Relaxed point defects in Ga8As7P (F-43m)

Each is one defect in a periodic cell, named by the atoms that it adds and removes. Nearby atoms may have rearranged, and its site needn't be the most stable one. Unless it was free, the lattice is the bulk crystal's, which may come from another functional.

One Ga vacancy (As28Ga31P4, charge -1, atomic moments summing to 1.2 μB), relaxed in r2SCAN:
63
Lattice="0 11.2783 0 -11.2783 0 0 0 0 11.2783" pbc="T T T"
As -2.81 2.822 -0.001
As -5.659 5.619 0.004
As -11.194 0.084 0.074
As -8.683 2.594 0.228
Ga -7.136 4.141 1.312
Ga -4.25 1.384 1.386
Ga -1.334 4.233 1.382
Ga -9.892 7.027 1.386
Ga -4.234 7.043 1.389
Ga -7.045 9.944 1.382
Ga -1.374 9.903 1.357
As -8.546 0.082 2.732
As -11.196 2.731 2.732
As -2.799 0.002 2.808
As -5.66 2.83 2.793
As -8.448 5.617 2.794
As -2.814 5.631 2.819
As -11.275 8.478 2.808
As -5.647 8.464 2.82
Ga -7.081 1.406 4.178
Ga -1.347 1.418 4.218
Ga -9.872 4.195 4.179
Ga -4.264 4.247 4.238
Ga -7.03 7.012 4.239
Ga -1.397 7.057 4.21
Ga -9.859 9.931 4.218
Ga -4.221 9.881 4.21
P -11.261 0.016 5.624
As -8.45 2.827 5.631
As -2.819 2.821 5.63
P -5.637 5.639 5.635
As -0.004 5.63 5.628
As -8.457 8.458 5.629
As -2.813 8.465 5.631
As -5.648 11.274 5.629
Ga -9.884 1.392 7.025
Ga -7.018 4.26 7.034
Ga -4.247 7.03 7.018
Ga -1.359 9.919 6.999
Ga -4.235 1.43 7.053
Ga -1.401 4.218 7.052
Ga -9.847 7.042 7.053
Ga -7.059 9.876 7.052
As -8.444 0.024 8.475
As -11.252 2.833 8.475
As -5.663 2.807 8.478
As -8.47 5.615 8.478
As -2.817 5.635 8.46
As -5.642 8.461 8.459
As -0.001 8.47 8.454
As -2.807 11.277 8.454
Ga -1.365 1.41 9.889
Ga -4.236 4.224 9.866
Ga -7.053 7.042 9.866
Ga -1.366 7.021 9.891
Ga -9.869 9.913 9.889
Ga -4.256 9.91 9.891
Ga -7.11 1.477 9.99
Ga -9.8 4.168 9.989
P -5.647 0.022 11.264
P -11.255 5.63 11.265
As -8.456 8.469 11.277
As -2.818 8.458 11.265

One Ga vacancy (As28Ga31P4, charge -2, atomic moments summing to 0.6 μB), relaxed in r2SCAN:
63
Lattice="0 11.2783 0 -11.2783 0 0 0 0 11.2783" pbc="T T T"
As -2.803 2.837 0.002
As -5.659 5.619 0.008
As -8.44 8.475 0.003
As -11.199 0.079 0.053
As -8.678 2.599 0.213
Ga -7.137 4.139 1.326
Ga -4.248 1.388 1.372
Ga -1.329 4.227 1.448
Ga -9.888 7.029 1.372
Ga -4.231 7.047 1.402
Ga -7.05 9.949 1.45
Ga -1.367 9.909 1.369
As -8.574 0.129 2.64
As -11.15 2.703 2.64
As -2.792 0.019 2.813
As -5.662 2.816 2.8
As -8.46 5.614 2.801
As -2.818 5.645 2.816
As -11.257 8.484 2.813
As -5.632 8.459 2.816
Ga -7.104 1.35 4.148
Ga -9.926 4.172 4.148
Ga -1.314 1.484 4.175
Ga -4.262 4.251 4.233
Ga -7.025 7.014 4.233
Ga -1.394 7.066 4.212
Ga -4.21 9.883 4.212
Ga -9.792 9.963 4.174
P -11.251 0.025 5.58
As -5.64 0.005 5.625
As -8.464 2.812 5.594
As -2.817 2.824 5.626
As -11.272 5.637 5.625
P -5.642 5.634 5.634
As -8.453 8.46 5.626
As -2.798 8.479 5.639
Ga -9.889 1.389 7.004
Ga -4.23 1.434 7.05
Ga -7.036 4.241 7.012
Ga -1.4 4.228 7.045
Ga -9.843 7.048 7.049
Ga -4.244 7.032 7.012
Ga -7.049 9.877 7.045
Ga -1.336 9.941 6.993
As -8.44 0.027 8.462
As -2.8 0.007 8.455
As -11.25 2.838 8.462
As -5.667 2.806 8.472
As -8.47 5.611 8.472
As -2.816 5.641 8.461
As -11.27 8.477 8.455
As -5.636 8.461 8.46
Ga -1.362 1.42 9.892
Ga -4.237 4.223 9.866
Ga -7.054 7.041 9.867
Ga -1.357 7.025 9.897
Ga -9.857 9.916 9.893
Ga -4.251 9.92 9.897
Ga -7.102 1.468 9.993
Ga -9.808 4.175 9.992
P -5.65 0.007 11.276
P -11.269 5.627 11.275
As -2.813 8.464 11.267

One interstitial As atom (As29Ga32P4, charge -3), relaxed in r2SCAN:
65
Lattice="0 11.2783 0 -11.2783 0 0 0 0 11.2783" pbc="T T T"
Ga -1.385 4.222 1.337
Ga -9.944 6.978 1.348
Ga -4.331 1.346 1.36
Ga -9.893 1.372 1.381
Ga -7.131 4.176 1.394
Ga -4.257 6.998 1.397
Ga -1.479 9.845 1.39
Ga -7.055 9.868 1.372
As -2.724 5.66 2.734
As -11.253 8.499 2.735
As -5.722 2.765 2.757
As -0.019 2.787 2.792
As -8.519 5.663 2.792
As -5.656 8.426 2.816
As -8.526 11.221 2.803
As -2.864 11.267 2.798
Ga -1.346 7.113 4.134
Ga -1.38 1.328 4.227
Ga -7.144 1.397 4.169
Ga -9.887 4.21 4.215
Ga -4.264 9.857 4.231
Ga -6.94 6.952 4.321
Ga -9.955 9.878 4.265
As -5.971 4.595 4.529
Ga -3.635 4.758 4.784
As -0.036 5.626 5.619
As -8.532 8.449 5.586
As -2.759 8.493 5.58
P -0.043 11.243 5.623
As -5.719 11.261 5.611
As -2.713 2.721 5.668
As -8.535 2.779 5.666
Ga -3.745 6.457 6.473
P -6.027 6.636 6.564
Ga -6.94 4.364 6.898
Ga -9.941 1.341 6.986
Ga -4.261 1.385 7.002
Ga -9.887 7.02 7.041
Ga -1.414 9.892 7.026
Ga -1.346 4.149 7.103
Ga -7.118 9.82 7.058
As -5.647 2.847 8.395
As -5.674 8.399 8.378
As -8.504 11.272 8.438
As -11.256 2.74 8.493
As -8.536 5.575 8.469
As -2.745 5.587 8.502
As -0.029 8.446 8.456
As -2.886 11.241 8.456
Ga -7.052 1.406 9.84
Ga -1.479 1.387 9.844
Ga -7.116 7.071 9.816
Ga -9.948 4.249 9.886
Ga -4.257 4.232 9.857
Ga -1.41 7.026 9.913
Ga -9.895 9.862 9.861
Ga -4.401 9.857 9.871
As -8.524 2.801 11.234
P -5.69 0.001 11.255
As -2.866 2.792 11.274
As -5.711 5.622 11.26
P -0.041 5.627 11.252
As -8.507 8.441 11.274
As -2.889 8.455 11.254
As -0.066 11.257 11.26

One interstitial As atom (As29Ga32P4, charge -1), loosely relaxed in r2SCAN:
65
Lattice="0 11.2783 0 -11.2783 0 0 0 0 11.2783" pbc="T T T"
As -2.809 8.472 0.007
P -5.639 11.249 0.01
Ga -9.948 7.011 1.331
Ga -4.269 1.343 1.352
Ga -9.873 1.431 1.404
Ga -7.052 4.235 1.425
Ga -1.405 4.247 1.391
Ga -4.234 7.064 1.403
Ga -7.041 9.911 1.369
Ga -1.407 9.877 1.412
As -8.542 5.666 2.74
As -8.466 0.014 2.81
As -2.799 0.017 2.799
As -5.612 2.769 2.77
As -0.014 2.812 2.824
As -2.829 5.665 2.825
As -11.274 8.462 2.802
As -5.623 8.526 2.786
Ga -7.159 7.218 4.113
Ga -7.061 1.429 4.222
Ga -9.861 4.224 4.223
Ga -4.25 4.248 4.216
Ga -1.402 7.064 4.231
Ga -9.898 9.912 4.24
Ga -4.223 9.925 4.214
Ga -1.349 1.336 4.275
P -6.48 5.201 4.813
As -5.636 0.028 5.635
As -2.778 2.77 5.594
As -0.004 5.642 5.64
As -2.752 8.567 5.609
P -11.262 11.25 5.634
As -8.539 2.737 5.663
As -8.485 8.526 5.652
As -4.762 5.234 6.504
Ga -9.932 1.338 7.025
Ga -7.087 4.245 6.986
Ga -1.438 4.236 7.047
Ga -9.872 7.063 7.039
Ga -1.352 9.939 7.036
Ga -4.229 1.445 7.056
Ga -7.053 9.927 7.053
Ga -4.049 7.323 7.193
As -0.004 2.817 8.445
As -8.451 5.662 8.44
As -8.476 0.008 8.48
As -2.815 0.024 8.459
As -5.704 2.768 8.494
As 0 8.468 8.467
As -5.649 8.556 8.507
As -2.719 5.684 8.557
Ga -4.239 4.23 9.83
Ga -7.011 1.342 9.929
Ga -1.41 1.432 9.874
Ga -9.878 4.247 9.871
Ga -7.033 7.056 9.859
Ga -9.863 9.867 9.869
Ga -4.238 9.936 9.918
Ga -1.322 7.035 9.966
As -11.276 0.008 11.274
As -8.448 2.816 11.272
As -2.84 2.819 11.276
P -11.277 5.614 11.276
As -5.638 5.641 11.274
As -8.464 8.453 11.275

One interstitial As atom (As29Ga32P4, charge +1), loosely relaxed in r2SCAN:
65
Lattice="0 11.2783 0 -11.2783 0 0 0 0 11.2783" pbc="T T T"
As -11.267 -0.001 -0.001
P -5.643 0.006 0.023
As -8.455 8.461 0.001
As -2.796 8.467 0.013
Ga -4.225 1.33 1.333
Ga -9.939 7.041 1.34
Ga -9.849 1.403 1.398
Ga -7.018 4.224 1.376
Ga -1.355 4.242 1.359
Ga -4.203 7.043 1.403
Ga -7.02 9.885 1.387
Ga -1.393 9.868 1.413
As -5.601 2.739 2.704
As -8.532 5.625 2.713
As -11.267 2.806 2.799
As -2.784 5.631 2.801
As -5.611 8.452 2.815
As -0.002 8.463 2.816
As -8.459 11.268 2.811
As -2.803 11.269 2.81
Ga -4.073 4.037 4.116
Ga -7.234 7.145 4.077
Ga -7.016 1.395 4.176
Ga -1.354 1.365 4.236
Ga -9.877 4.233 4.201
Ga -1.401 7.05 4.228
Ga -9.938 9.935 4.24
Ga -4.212 9.873 4.231
P -6.074 4.896 4.91
As -5.616 0.01 5.627
P -0.009 0.005 5.632
As -8.517 2.736 5.594
As -11.255 5.65 5.623
As -8.513 8.542 5.628
As -2.782 8.483 5.647
As -2.738 2.776 5.66
As -6.083 6.448 6.466
Ga -9.918 1.347 7.039
Ga -4.183 1.386 7.041
Ga -1.354 4.236 7.039
Ga -9.863 7.063 7.036
Ga -1.346 9.908 7.037
Ga -7.134 4.045 7.116
Ga -7.019 9.897 7.053
Ga -3.99 7.216 7.33
As -2.785 0.003 8.473
As -11.258 2.824 8.458
As -5.585 2.783 8.477
As -2.71 5.605 8.533
As -8.449 5.66 8.483
As -11.258 8.459 8.468
As -8.452 11.274 8.458
As -5.58 8.621 8.581
Ga -7.015 1.364 9.898
Ga -1.38 1.416 9.864
Ga -9.88 4.238 9.911
Ga -4.2 4.232 9.882
Ga -1.335 7.035 9.932
Ga -7.001 7.102 9.878
Ga -9.853 9.873 9.872
Ga -4.21 9.986 9.993
As -8.44 2.812 11.273
As -2.796 2.805 11.272
P -11.263 5.636 11.268
As -5.615 5.652 11.266

One interstitial As atom (As29Ga32P4, charge -2, atomic moments summing to 0.5 μB), loosely relaxed in r2SCAN:
65
Lattice="0 11.2783 0 -11.2783 0 0 0 0 11.2783" pbc="T T T"
Ga -4.32 1.335 1.335
Ga -1.399 4.215 1.339
Ga -9.944 6.992 1.33
Ga -9.891 1.373 1.383
Ga -7.097 4.171 1.382
Ga -4.276 6.996 1.395
Ga -1.473 9.843 1.382
Ga -7.053 9.875 1.37
As -5.64 2.813 2.75
As -2.77 5.629 2.741
As -11.257 8.49 2.735
As -0.014 2.794 2.789
As -8.522 5.654 2.752
As -5.667 8.426 2.818
As -8.494 11.251 2.804
As -2.86 11.263 2.788
Ga -1.374 7.098 4.117
Ga -1.376 1.328 4.208
Ga -7.073 1.426 4.155
Ga -9.887 4.228 4.204
Ga -9.944 9.893 4.24
Ga -4.256 9.853 4.222
Ga -7.062 7.008 4.271
As -6.052 4.611 4.623
Ga -3.661 4.691 4.794
As -8.5 2.806 5.639
As -0.047 5.625 5.607
As -8.552 8.471 5.607
As -2.771 8.476 5.575
As -5.696 11.265 5.609
P -0.028 11.254 5.611
As -2.695 2.7 5.692
Ga -3.779 6.445 6.481
P -6.073 6.595 6.507
Ga -9.907 1.343 6.991
Ga -4.264 1.386 7.017
Ga -7.034 4.366 7.048
Ga -9.924 7.032 7.034
Ga -1.411 9.893 7.016
Ga -1.327 4.143 7.109
Ga -7.085 9.82 7.056
As -5.648 2.847 8.42
As -5.646 8.377 8.364
As -8.479 11.265 8.436
As -11.234 2.74 8.493
As -8.578 5.62 8.515
As -2.737 5.579 8.492
As -0.039 8.455 8.46
As -2.885 11.231 8.453
Ga -1.471 1.38 9.829
Ga -7.105 7.1 9.824
Ga -7.045 1.393 9.854
Ga -9.95 4.231 9.922
Ga -4.239 4.233 9.861
Ga -1.409 7.019 9.911
Ga -4.373 9.834 9.871
Ga -9.893 9.87 9.854
As -8.506 2.792 11.249
As -5.708 5.63 11.241
P -5.68 11.258 11.241
As -2.852 2.783 11.258
P -0.047 5.626 11.263
As -2.882 8.436 11.264
As -8.505 8.456 11.271
As -0.06 11.26 11.256

One interstitial As atom (As29Ga32P4, atomic moments summing to 0.5 μB), loosely relaxed in r2SCAN:
65
Lattice="0 11.2783 0 -11.2783 0 0 0 0 11.2783" pbc="T T T"
P -11.267 5.617 0.009
As -2.808 8.475 0.008
P -5.638 11.266 0.004
Ga -4.253 1.344 1.343
Ga -9.948 7.03 1.334
Ga -9.872 1.426 1.401
Ga -7.058 4.248 1.399
Ga -1.4 4.25 1.383
Ga -4.235 7.069 1.404
Ga -7.038 9.911 1.363
Ga -1.407 9.881 1.411
As -5.639 2.755 2.736
As -8.54 5.67 2.732
As -8.467 0.007 2.805
As -2.807 0.01 2.805
As -0.014 2.815 2.811
As -2.824 5.663 2.816
As -5.635 8.51 2.793
As -0.007 8.463 2.809
Ga -4.204 4.144 4.135
Ga -7.189 7.205 4.122
Ga -7.056 1.415 4.212
Ga -9.877 4.235 4.201
Ga -1.409 7.063 4.236
Ga -9.904 9.91 4.236
Ga -4.227 9.906 4.219
Ga -1.349 1.344 4.254
P -6.404 5.197 4.874
As -5.634 0.027 5.631
As -8.548 2.742 5.628
As -2.764 2.78 5.608
As -11.272 5.653 5.632
As -2.772 8.542 5.627
P -11.27 11.258 5.626
As -8.49 8.526 5.658
As -4.775 5.22 6.489
Ga -9.94 1.348 7.028
Ga -4.223 1.435 7.045
Ga -1.413 4.257 7.049
Ga -9.876 7.07 7.045
Ga -7.053 9.93 7.047
Ga -1.356 9.936 7.034
Ga -7.15 4.156 7.051
Ga -4.057 7.319 7.259
As -0.006 2.825 8.445
As -8.459 5.663 8.447
As -8.468 0.025 8.468
As -2.817 0.022 8.458
As -5.667 2.784 8.497
As -11.275 8.476 8.469
As -5.665 8.563 8.519
As -2.699 5.694 8.574
Ga -7.027 1.365 9.929
Ga -1.406 1.429 9.867
Ga -4.221 4.247 9.855
Ga -9.888 4.252 9.876
Ga -7.043 7.063 9.867
Ga -9.859 9.882 9.862
Ga -4.239 9.938 9.922
Ga -1.303 7.048 9.98
As -11.276 0.009 11.272
As -8.46 2.828 11.273
As -2.83 2.819 11.272
As -5.635 5.655 11.271
As -8.47 8.463 11.271
